Relaxed structures from a DFT study of Se on Ru's site at the I2 stacking fault on (0001) in Ru (P63/mmc)

They can include metastable forms and reference structures, such as a clean host or a free molecule. Learned potentials proposed many of the starting structures, and made any amorphous part.

A guest at one site (Ru143Se), relaxed in r2SCAN:
144
Lattice="8.1128 -4.6839 0 0 9.3679 0 -1.3521 -0.7807 25.6536" pbc="T T T"
Ru 6.762 -3.903 2.086
Ru 2.705 -1.561 2.084
Ru 5.411 -1.562 2.087
Ru 1.352 0.78 2.097
Ru 4.057 0.781 2.086
Ru 6.761 0.781 2.09
Ru 0 3.124 2.084
Ru 2.705 3.123 2.086
Ru 5.407 3.122 2.085
Ru 1.353 5.467 2.087
Ru 4.057 5.465 2.09
Ru 0.001 7.808 2.086
Ru 4.06 -2.341 4.219
Ru 6.763 -2.341 4.226
Ru 0.001 0.001 4.217
Ru 2.708 0.002 4.218
Ru 5.411 0 4.217
Ru 1.355 2.344 4.218
Ru 4.058 2.343 4.228
Ru 6.761 2.343 4.218
Ru 0.003 4.687 4.219
Ru 2.706 4.686 4.217
Ru 5.409 4.683 4.218
Ru 1.354 7.027 4.226
Ru 6.762 -3.905 6.353
Ru 2.704 -1.56 6.35
Ru 5.415 -1.565 6.361
Ru 1.352 0.781 6.357
Ru 4.056 0.778 6.355
Ru 6.761 0.781 6.352
Ru 0.001 3.122 6.35
Ru 2.702 3.123 6.355
Ru 5.402 3.119 6.359
Ru 1.352 5.472 6.361
Ru 4.056 5.465 6.352
Ru 0 7.809 6.353
Ru 4.06 -2.342 8.46
Ru 6.771 -2.347 8.479
Ru -0.005 -0.003 8.459
Ru 2.711 -0.005 8.456
Ru 5.412 -0.001 8.461
Ru 4.048 2.337 8.477
Ru 6.76 2.343 8.46
Ru 1.351 2.351 8.456
Ru 0.002 4.687 8.46
Ru 2.705 4.687 8.461
Ru 5.409 4.683 8.46
Ru 1.353 7.037 8.479
Ru 6.658 -3.918 10.62
Ru 2.754 -1.642 10.62
Ru 5.402 -1.565 10.599
Se 1.347 0.778 10.646
Ru 4.14 0.766 10.621
Ru 6.749 0.775 10.594
Ru 5.4 3.117 10.599
Ru -0.045 3.206 10.62
Ru 2.733 3.202 10.621
Ru 1.346 5.46 10.599
Ru 4.046 5.458 10.594
Ru -0.064 7.725 10.62
Ru 5.435 -3.107 12.843
Ru 4.048 -0.77 12.825
Ru 6.765 -0.797 12.839
Ru 5.399 1.577 12.839
Ru 1.357 3.891 12.825
Ru 4.065 3.887 12.839
Ru 6.781 3.915 12.826
Ru 0.027 6.26 12.843
Ru 2.693 6.257 12.839
Ru 1.359 -0.832 12.873
Ru -0.041 1.593 12.873
Ru 2.76 1.593 12.878
Ru 4.054 -2.342 14.975
Ru 6.76 -2.343 14.959
Ru 0 0 14.976
Ru 2.704 0 14.978
Ru 5.408 0.001 14.976
Ru 1.352 2.342 14.978
Ru 4.055 2.341 14.961
Ru 6.762 2.341 14.976
Ru -0.002 4.682 14.975
Ru 2.705 4.683 14.976
Ru 5.408 4.686 14.976
Ru 1.351 7.026 14.959
Ru 5.409 -3.12 17.086
Ru 1.352 -0.78 17.094
Ru 4.057 -0.78 17.081
Ru 6.76 -0.78 17.086
Ru 0 1.56 17.094
Ru 2.704 1.561 17.096
Ru 5.41 1.563 17.086
Ru 1.353 3.904 17.081
Ru 4.058 3.904 17.086
Ru 6.762 3.904 17.08
Ru 0.002 6.245 17.086
Ru 2.704 6.245 17.086
Ru 4.055 -2.344 19.224
Ru 6.758 -2.343 19.219
Ru -0.004 -0.002 19.227
Ru 2.704 -0.002 19.225
Ru 5.407 -0.002 19.226
Ru 1.35 2.343 19.225
Ru 4.055 2.341 19.218
Ru 6.758 2.342 19.224
Ru -0.002 4.684 19.224
Ru 2.702 4.684 19.226
Ru 5.407 4.682 19.224
Ru 1.35 7.024 19.219
Ru 5.408 -3.123 21.358
Ru 1.352 -0.781 21.358
Ru 4.056 -0.781 21.351
Ru 6.76 -0.782 21.356
Ru 0 1.562 21.358
Ru 2.704 1.561 21.359
Ru 5.407 1.561 21.356
Ru 1.352 3.903 21.351
Ru 4.055 3.902 21.356
Ru 6.76 3.903 21.352
Ru 0 6.245 21.358
Ru 2.703 6.245 21.356
Ru 4.055 -2.342 23.485
Ru 6.759 -2.342 23.481
Ru -0.003 -0.002 23.484
Ru 2.704 -0.001 23.484
Ru 5.406 -0.001 23.488
Ru 1.351 2.342 23.484
Ru 4.055 2.341 23.481
Ru 6.759 2.341 23.484
Ru -0.001 4.683 23.485
Ru 2.702 4.682 23.488
Ru 5.407 4.683 23.484
Ru 1.351 7.024 23.481
Ru 5.41 -3.122 25.614
Ru -1.349 -0.779 25.607
Ru 1.353 -0.78 25.611
Ru 4.058 -0.78 25.611
Ru 6.762 -0.781 25.613
Ru 0.001 1.562 25.611
Ru 2.706 1.562 25.614
Ru 5.411 1.562 25.613
Ru 1.354 3.904 25.611
Ru 4.058 3.905 25.613
Ru 0.001 6.247 25.614
Ru 2.705 6.246 25.613

A guest at one site (Ru143Se), relaxed in r2SCAN:
144
Lattice="8.1128 -4.6839 0 0 9.3679 0 -1.3521 -0.7807 25.6536" pbc="T T T"
Ru 6.761 -3.903 2.087
Ru 2.703 -1.558 2.091
Ru 5.409 -1.56 2.082
Ru 1.354 0.782 2.087
Ru 4.058 0.783 2.081
Ru 6.762 0.781 2.08
Ru 0.002 3.12 2.091
Ru 2.707 3.123 2.081
Ru 5.413 3.125 2.092
Ru 1.353 5.465 2.082
Ru 4.058 5.466 2.08
Ru 0 7.807 2.087
Ru 4.058 -2.339 4.22
Ru 6.763 -2.335 4.21
Ru 0.003 0.002 4.236
Ru 2.711 0.001 4.212
Ru 5.411 0.002 4.214
Ru 1.356 2.348 4.212
Ru 4.06 2.344 4.219
Ru 6.76 2.339 4.214
Ru 0.003 4.684 4.22
Ru 2.707 4.685 4.214
Ru 5.406 4.685 4.214
Ru 1.36 7.025 4.21
Ru 6.752 -3.897 6.324
Ru 5.405 -1.557 6.349
Ru 1.363 0.787 6.329
Ru 4.061 0.781 6.349
Ru 6.76 0.776 6.35
Ru 2.707 3.126 6.349
Ru 1.354 5.46 6.349
Ru 4.052 5.466 6.35
Ru 0.001 7.796 6.324
Ru 2.701 -1.561 6.35
Ru -0.001 3.12 6.35
Ru 5.411 3.124 6.351
Ru 4.062 -2.343 8.467
Ru 6.757 -2.302 8.476
Se -0.001 0 8.537
Ru 2.746 -0.014 8.477
Ru 5.412 0.002 8.473
Ru 4.054 2.341 8.465
Ru 6.732 2.318 8.476
Ru 1.361 2.385 8.477
Ru 0.002 4.689 8.467
Ru 2.707 4.686 8.473
Ru 5.374 4.671 8.476
Ru 1.385 7.002 8.476
Ru 2.688 -1.564 10.608
Ru 5.391 -1.573 10.612
Ru 4.046 0.792 10.612
Ru 6.766 0.771 10.613
Ru -0.011 3.11 10.608
Ru 2.709 3.108 10.612
Ru 5.406 3.121 10.609
Ru 1.334 5.455 10.612
Ru 4.051 5.474 10.613
Ru 6.692 -3.869 10.677
Ru 1.409 0.813 10.674
Ru -0.005 7.73 10.677
Ru 5.42 -3.125 12.812
Ru 1.346 -0.769 12.838
Ru 4.077 -0.772 12.849
Ru 6.76 -0.767 12.848
Ru 0.007 1.55 12.838
Ru 2.696 1.557 12.806
Ru 5.415 1.554 12.849
Ru 1.37 3.917 12.849
Ru 4.053 3.913 12.849
Ru 6.779 3.914 12.841
Ru 2.716 6.238 12.848
Ru 0.004 6.257 12.812
Ru 4.05 -2.34 14.977
Ru 6.755 -2.344 14.977
Ru -0.001 -0.001 14.98
Ru 2.705 0.001 14.976
Ru 5.406 -0.002 14.97
Ru 1.353 2.342 14.976
Ru 4.057 2.342 14.978
Ru 6.761 2.339 14.976
Ru -0.001 4.677 14.977
Ru 2.702 4.683 14.97
Ru 5.407 4.686 14.976
Ru 1.347 7.022 14.977
Ru 5.408 -3.122 17.082
Ru 1.353 -0.782 17.084
Ru 4.056 -0.781 17.092
Ru 6.76 -0.78 17.09
Ru -0.001 1.563 17.084
Ru 2.704 1.561 17.079
Ru 5.408 1.561 17.089
Ru 1.351 3.903 17.092
Ru 4.055 3.903 17.089
Ru 6.757 3.901 17.086
Ru 0 6.244 17.082
Ru 2.704 6.244 17.09
Ru 4.054 -2.343 19.223
Ru 6.757 -2.346 19.226
Ru -0.004 -0.003 19.22
Ru 2.701 0 19.222
Ru 5.405 -0.002 19.215
Ru 1.35 2.339 19.222
Ru 4.055 2.341 19.225
Ru 6.758 2.341 19.225
Ru -0.002 4.682 19.223
Ru 2.701 4.682 19.215
Ru 5.407 4.683 19.225
Ru 1.347 7.025 19.226
Ru 5.406 -3.122 21.353
Ru 1.352 -0.781 21.355
Ru 4.056 -0.781 21.357
Ru 6.759 -0.781 21.355
Ru -0.001 1.561 21.355
Ru 2.703 1.561 21.352
Ru 5.407 1.56 21.356
Ru 1.352 3.903 21.357
Ru 4.054 3.903 21.356
Ru 6.761 3.904 21.361
Ru 0 6.243 21.353
Ru 2.703 6.244 21.355
Ru 4.055 -2.343 23.484
Ru 6.758 -2.343 23.484
Ru -0.002 -0.001 23.479
Ru 2.703 0 23.483
Ru 5.407 -0.001 23.481
Ru 1.351 2.341 23.483
Ru 4.055 2.341 23.485
Ru 6.76 2.342 23.481
Ru -0.001 4.683 23.484
Ru 2.703 4.684 23.481
Ru 5.408 4.683 23.481
Ru 1.35 7.024 23.484
Ru 2.705 -3.121 25.609
Ru 5.412 -3.121 25.607
Ru -1.35 -0.779 25.62
Ru 1.353 -0.779 25.606
Ru 4.059 -0.78 25.613
Ru 0.002 1.561 25.606
Ru 2.708 1.564 25.607
Ru 5.411 1.564 25.607
Ru -1.351 3.903 25.609
Ru 1.354 3.905 25.613
Ru 4.06 3.904 25.607
Ru 0.003 6.247 25.607

A guest at one site (Ru143Se), relaxed in r2SCAN:
144
Lattice="8.1128 -4.6839 0 0 9.3679 0 -1.3521 -0.7807 25.6536" pbc="T T T"
Ru 6.759 -3.9 2.081
Ru 2.704 -1.564 2.079
Ru 5.411 -1.561 2.084
Ru 1.354 0.782 2.102
Ru 4.062 0.784 2.08
Ru 6.762 0.782 2.079
Ru -0.002 3.124 2.079
Ru 2.71 3.126 2.08
Ru 5.408 3.123 2.082
Ru 1.354 5.467 2.084
Ru 4.058 5.465 2.079
Ru 0.002 7.804 2.081
Ru 4.064 -2.343 4.211
Ru 6.763 -2.338 4.216
Ru -0.013 -0.008 4.194
Ru 2.722 -0.009 4.191
Ru 5.415 -0.001 4.212
Ru 4.062 2.345 4.217
Ru 6.758 2.342 4.211
Ru 1.353 2.362 4.191
Ru 0.003 4.691 4.211
Ru 2.707 4.69 4.212
Ru 5.407 4.682 4.211
Ru 1.356 7.026 4.216
Ru 6.713 -3.892 6.359
Ru 2.717 -1.61 6.361
Ru 5.404 -1.559 6.362
Se 1.364 0.788 6.35
Ru 4.102 0.792 6.36
Ru 6.761 0.781 6.364
Ru 5.411 3.124 6.363
Ru -0.036 3.158 6.361
Ru 2.737 3.157 6.36
Ru 1.352 5.46 6.362
Ru 4.057 5.465 6.364
Ru -0.014 7.759 6.359
Ru 4.063 -2.344 8.485
Ru 6.763 -2.342 8.48
Ru -0.009 -0.005 8.5
Ru 2.714 -0.005 8.505
Ru 5.414 -0.003 8.484
Ru 4.058 2.343 8.481
Ru 6.757 2.34 8.485
Ru 1.352 2.353 8.505
Ru 0.001 4.691 8.485
Ru 2.704 4.69 8.484
Ru 5.405 4.681 8.485
Ru 1.354 7.028 8.48
Ru 6.747 -3.919 10.619
Ru 2.709 -1.566 10.622
Ru 5.399 -1.563 10.607
Ru 1.342 0.775 10.586
Ru 4.058 0.763 10.619
Ru 6.751 0.775 10.618
Ru -0.002 3.129 10.622
Ru 2.69 3.133 10.619
Ru 5.404 3.12 10.613
Ru 1.345 5.457 10.607
Ru 4.047 5.459 10.618
Ru -0.02 7.803 10.619
Ru 5.42 -3.118 12.843
Ru 1.359 -0.785 12.846
Ru 4.064 -0.775 12.837
Ru 6.771 -0.779 12.843
Ru 0 1.569 12.846
Ru 2.72 1.57 12.848
Ru 5.41 1.566 12.84
Ru 1.36 3.907 12.837
Ru 4.061 3.903 12.84
Ru 6.772 3.91 12.836
Ru 0.01 6.253 12.843
Ru 2.711 6.254 12.843
Ru 4.055 -2.342 14.976
Ru 6.76 -2.343 14.973
Ru 0 0 14.974
Ru 2.702 -0.001 14.971
Ru 5.408 -0.001 14.977
Ru 1.351 2.341 14.971
Ru 4.055 2.341 14.973
Ru 6.759 2.341 14.975
Ru -0.001 4.683 14.976
Ru 2.703 4.684 14.977
Ru 5.407 4.683 14.975
Ru 1.351 7.026 14.973
Ru 5.408 -3.123 17.086
Ru 1.352 -0.78 17.086
Ru 4.056 -0.78 17.083
Ru 6.759 -0.781 17.084
Ru 0.001 1.56 17.086
Ru 2.703 1.56 17.085
Ru 5.409 1.56 17.084
Ru 1.353 3.903 17.083
Ru 4.055 3.905 17.084
Ru 6.762 3.904 17.083
Ru -0.001 6.245 17.086
Ru 2.703 6.244 17.084
Ru 4.054 -2.343 19.222
Ru 6.758 -2.343 19.22
Ru -0.004 -0.002 19.226
Ru 2.702 -0.001 19.221
Ru 5.405 -0.003 19.224
Ru 1.35 2.341 19.221
Ru 4.054 2.341 19.219
Ru 6.758 2.341 19.222
Ru -0.002 4.682 19.222
Ru 2.7 4.682 19.224
Ru 5.407 4.682 19.222
Ru 1.35 7.024 19.22
Ru 5.406 -3.123 21.354
Ru 1.351 -0.782 21.353
Ru 4.055 -0.781 21.354
Ru 6.759 -0.781 21.354
Ru -0.001 1.56 21.353
Ru 2.704 1.561 21.354
Ru 5.407 1.561 21.354
Ru 1.351 3.902 21.354
Ru 4.055 3.903 21.354
Ru 6.76 3.903 21.353
Ru -0.001 6.244 21.354
Ru 2.703 6.244 21.354
Ru 4.055 -2.343 23.481
Ru 6.758 -2.344 23.478
Ru -0.001 -0.001 23.491
Ru 2.701 -0.001 23.478
Ru 5.407 -0.001 23.483
Ru 1.35 2.34 23.478
Ru 4.053 2.34 23.48
Ru 6.759 2.342 23.479
Ru -0.002 4.684 23.481
Ru 2.703 4.683 23.483
Ru 5.408 4.683 23.479
Ru 1.349 7.025 23.478
Ru 5.412 -3.122 25.613
Ru -1.35 -0.779 25.61
Ru 1.354 -0.78 25.61
Ru 4.058 -0.78 25.607
Ru 6.762 -0.779 25.607
Ru 0.002 1.563 25.61
Ru 2.705 1.561 25.612
Ru 5.41 1.562 25.607
Ru 1.354 3.904 25.607
Ru 4.058 3.904 25.607
Ru 0.002 6.248 25.613
Ru 2.706 6.246 25.607

A guest at one site (Ru143Se), relaxed in r2SCAN:
144
Lattice="8.1128 -4.6839 0 0 9.3679 0 -1.3521 -0.7807 25.6536" pbc="T T T"
Ru 6.712 -3.891 2.089
Ru 2.719 -1.61 2.089
Ru 5.404 -1.558 2.089
Se 1.361 0.786 2.1
Ru 4.104 0.793 2.089
Ru 6.762 0.781 2.09
Ru 5.414 3.126 2.089
Ru -0.035 3.159 2.089
Ru 2.739 3.158 2.089
Ru 1.353 5.459 2.089
Ru 4.057 5.466 2.09
Ru -0.013 7.758 2.089
Ru 4.063 -2.342 4.234
Ru 6.765 -2.34 4.228
Ru 5.414 -0.001 4.234
Ru 4.059 2.343 4.228
Ru 6.76 2.343 4.234
Ru 0.004 4.69 4.234
Ru 2.706 4.689 4.234
Ru 5.409 4.683 4.234
Ru 1.356 7.029 4.228
Ru -0.014 -0.008 4.254
Ru 2.724 -0.009 4.258
Ru 1.354 2.363 4.258
Ru 6.759 -3.9 6.371
Ru 2.704 -1.565 6.375
Ru 5.41 -1.562 6.366
Ru 1.353 0.781 6.351
Ru 4.061 0.784 6.371
Ru 6.761 0.781 6.372
Ru -0.004 3.124 6.375
Ru 2.709 3.125 6.371
Ru 5.408 3.122 6.368
Ru 1.352 5.467 6.366
Ru 4.057 5.465 6.372
Ru 0.001 7.803 6.371
Ru 4.059 -2.341 8.481
Ru 6.763 -2.342 8.475
Ru 0.002 0.001 8.477
Ru 2.705 0.002 8.479
Ru 5.409 0 8.481
Ru 1.354 2.342 8.479
Ru 4.057 2.342 8.476
Ru 6.762 2.343 8.481
Ru 0.002 4.685 8.481
Ru 2.705 4.685 8.481
Ru 5.41 4.685 8.481
Ru 1.353 7.028 8.475
Ru 6.756 -3.912 10.614
Ru 2.697 -1.566 10.616
Ru 5.4 -1.562 10.612
Ru 1.342 0.775 10.597
Ru 4.05 0.772 10.615
Ru 6.752 0.776 10.607
Ru -0.007 3.119 10.616
Ru 2.693 3.122 10.615
Ru 5.401 3.118 10.615
Ru 1.347 5.457 10.612
Ru 4.048 5.46 10.607
Ru -0.01 7.807 10.614
Ru 5.419 -3.118 12.842
Ru 1.363 -0.781 12.84
Ru 4.064 -0.778 12.834
Ru 6.77 -0.78 12.838
Ru 0.006 1.571 12.84
Ru 2.713 1.567 12.841
Ru 5.412 1.569 12.836
Ru 1.358 3.909 12.834
Ru 4.064 3.903 12.836
Ru 6.767 3.907 12.835
Ru 0.01 6.252 12.842
Ru 2.71 6.253 12.838
Ru 4.055 -2.343 14.97
Ru 6.76 -2.343 14.969
Ru -0.002 -0.001 14.971
Ru 2.703 0 14.97
Ru 5.406 -0.001 14.971
Ru 1.351 2.341 14.97
Ru 4.054 2.341 14.969
Ru 6.76 2.341 14.969
Ru -0.001 4.683 14.97
Ru 2.702 4.683 14.971
Ru 5.407 4.684 14.969
Ru 1.351 7.026 14.969
Ru 5.408 -3.123 17.081
Ru 1.351 -0.78 17.079
Ru 4.056 -0.78 17.08
Ru 6.759 -0.781 17.081
Ru 0 1.56 17.079
Ru 2.704 1.561 17.082
Ru 5.409 1.56 17.08
Ru 1.352 3.903 17.08
Ru 4.056 3.904 17.08
Ru 6.762 3.904 17.078
Ru -0.001 6.245 17.081
Ru 2.703 6.244 17.081
Ru 4.054 -2.344 19.216
Ru 6.757 -2.345 19.215
Ru -0.003 -0.002 19.231
Ru 2.7 -0.002 19.215
Ru 5.406 -0.001 19.22
Ru 1.348 2.339 19.215
Ru 4.052 2.339 19.215
Ru 6.758 2.342 19.215
Ru -0.003 4.683 19.216
Ru 2.702 4.682 19.22
Ru 5.407 4.682 19.215
Ru 1.348 7.024 19.215
Ru 4.056 -0.781 21.347
Ru 6.759 -0.781 21.348
Ru 5.407 1.56 21.348
Ru 1.352 3.903 21.347
Ru 4.055 3.903 21.348
Ru 2.703 6.244 21.348
Ru 5.408 -3.124 21.356
Ru 1.352 -0.782 21.351
Ru -0.001 1.562 21.351
Ru 2.702 1.56 21.356
Ru 6.76 3.903 21.352
Ru -0.002 6.246 21.356
Ru 4.056 -2.344 23.48
Ru 6.755 -2.342 23.472
Ru -0.002 -0.001 23.493
Ru 2.707 0 23.474
Ru 5.406 -0.001 23.475
Ru 1.354 2.344 23.474
Ru 4.054 2.34 23.479
Ru 6.759 2.337 23.475
Ru -0.002 4.685 23.48
Ru 2.702 4.682 23.475
Ru 5.404 4.685 23.475
Ru 1.349 7.021 23.472
Ru 2.711 -3.124 25.601
Ru 5.411 -3.121 25.607
Ru 1.368 -0.789 25.58
Ru 4.061 -0.782 25.602
Ru 0 1.579 25.58
Ru 2.706 1.562 25.607
Ru 5.406 1.561 25.602
Ru -1.35 3.91 25.601
Ru 1.353 3.908 25.602
Ru 4.055 3.901 25.602
Ru 6.749 3.896 25.584
Ru 0.003 6.247 25.607

A guest at one site (Ru143Se), relaxed in r2SCAN:
144
Lattice="8.1128 -4.6839 0 0 9.3679 0 -1.3521 -0.7807 25.6536" pbc="T T T"
Ru 6.745 -3.891 2.124
Ru 2.706 -1.562 2.095
Ru 5.405 -1.56 2.1
Ru 1.369 0.79 2.117
Ru 4.06 0.785 2.1
Ru 6.763 0.778 2.1
Ru 0 3.124 2.095
Ru 2.71 3.123 2.1
Ru 5.408 3.122 2.095
Ru 1.351 5.461 2.1
Ru 4.055 5.468 2.1
Ru 0.002 7.787 2.124
Ru 4.057 -2.34 4.227
Ru 6.764 -2.335 4.236
Ru 0.002 0.001 4.211
Ru 2.71 -0.001 4.232
Ru 5.411 0.002 4.232
Ru 1.354 2.347 4.232
Ru 4.06 2.344 4.23
Ru 6.759 2.34 4.233
Ru 0.002 4.684 4.227
Ru 2.707 4.685 4.232
Ru 5.406 4.683 4.233
Ru 1.359 7.025 4.236
Ru 6.76 -3.904 6.367
Ru 2.704 -1.56 6.362
Ru 5.407 -1.56 6.368
Ru 1.351 0.78 6.366
Ru 4.057 0.78 6.367
Ru 6.76 0.78 6.368
Ru 0.001 3.121 6.362
Ru 2.704 3.123 6.367
Ru 5.41 3.123 6.362
Ru 1.352 5.463 6.368
Ru 4.055 5.464 6.368
Ru -0.001 7.806 6.367
Ru 4.056 -2.341 8.478
Ru 6.762 -2.34 8.48
Ru 0.001 0.001 8.47
Ru 2.705 0 8.48
Ru 5.409 0 8.476
Ru 1.353 2.342 8.48
Ru 4.059 2.344 8.478
Ru 6.762 2.343 8.479
Ru 0.001 4.683 8.478
Ru 2.705 4.684 8.476
Ru 5.411 4.684 8.479
Ru 1.354 7.026 8.48
Ru 6.75 -3.905 10.61
Ru 2.694 -1.566 10.608
Ru 5.401 -1.567 10.607
Ru 1.346 0.777 10.613
Ru 4.049 0.777 10.608
Ru 6.754 0.777 10.61
Ru -0.009 3.116 10.608
Ru 2.697 3.117 10.608
Ru 5.399 3.117 10.608
Ru 1.344 5.461 10.607
Ru 4.05 5.461 10.61
Ru -0.007 7.799 10.61
Ru 5.414 -3.117 12.835
Ru 1.36 -0.775 12.835
Ru 4.067 -0.774 12.839
Ru 6.768 -0.774 12.837
Ru 0.009 1.565 12.835
Ru 2.708 1.564 12.833
Ru 5.417 1.564 12.836
Ru 1.363 3.909 12.839
Ru 4.063 3.91 12.836
Ru 6.774 3.911 12.844
Ru 0.007 6.247 12.835
Ru 2.714 6.248 12.837
Ru 4.055 -2.342 14.968
Ru 6.76 -2.342 14.969
Ru -0.002 -0.001 14.967
Ru 2.703 -0.001 14.968
Ru 5.408 0 14.967
Ru 1.351 2.342 14.968
Ru 4.056 2.342 14.969
Ru 6.76 2.342 14.966
Ru 0 4.683 14.968
Ru 2.704 4.684 14.967
Ru 5.408 4.683 14.966
Ru 1.352 7.026 14.969
Ru 5.409 -3.122 17.075
Ru 1.352 -0.781 17.076
Ru 4.057 -0.78 17.08
Ru 6.76 -0.782 17.078
Ru 0 1.561 17.076
Ru 2.706 1.563 17.077
Ru 5.409 1.562 17.077
Ru 1.352 3.903 17.08
Ru 4.057 3.903 17.077
Ru 6.762 3.904 17.091
Ru 0.001 6.245 17.075
Ru 2.703 6.246 17.078
Ru 4.053 -2.343 19.214
Ru 6.759 -2.346 19.223
Ru -0.002 -0.001 19.219
Ru 2.702 -0.001 19.213
Ru 5.406 -0.001 19.214
Ru 1.35 2.34 19.213
Ru 4.057 2.342 19.223
Ru 6.758 2.34 19.217
Ru -0.003 4.682 19.214
Ru 2.702 4.683 19.214
Ru 5.405 4.683 19.217
Ru 1.348 7.027 19.223
Ru 5.407 -3.119 21.343
Ru 1.355 -0.783 21.346
Ru 4.055 -0.781 21.344
Ru -0.001 1.565 21.346
Ru 2.704 1.561 21.35
Ru 5.404 1.557 21.346
Ru 1.351 3.902 21.344
Ru 4.05 3.901 21.346
Ru 0.003 6.242 21.343
Ru 6.76 -0.783 21.351
Ru 6.759 3.902 21.365
Ru 2.702 6.246 21.351
Ru 4.05 -2.34 23.473
Ru 6.758 -2.344 23.478
Ru 0.01 0.006 23.454
Ru 2.706 0.001 23.473
Ru 5.407 -0.006 23.473
Ru 1.354 2.343 23.473
Ru 4.055 2.341 23.478
Ru 6.761 2.326 23.45
Ru -0.002 4.678 23.473
Ru 2.698 4.685 23.473
Ru 5.395 4.692 23.45
Ru 1.349 7.025 23.478
Ru 2.711 -3.124 25.612
Ru 5.398 -3.073 25.612
Ru 1.403 -0.792 25.612
Ru 4.059 -0.78 25.613
Ru 5.378 1.529 25.612
Ru 0.015 1.611 25.612
Ru 2.702 1.56 25.612
Ru -1.35 3.91 25.612
Ru 1.354 3.905 25.613
Ru 4.013 3.893 25.612
Se 6.752 3.898 25.641
Ru 0.038 6.212 25.612
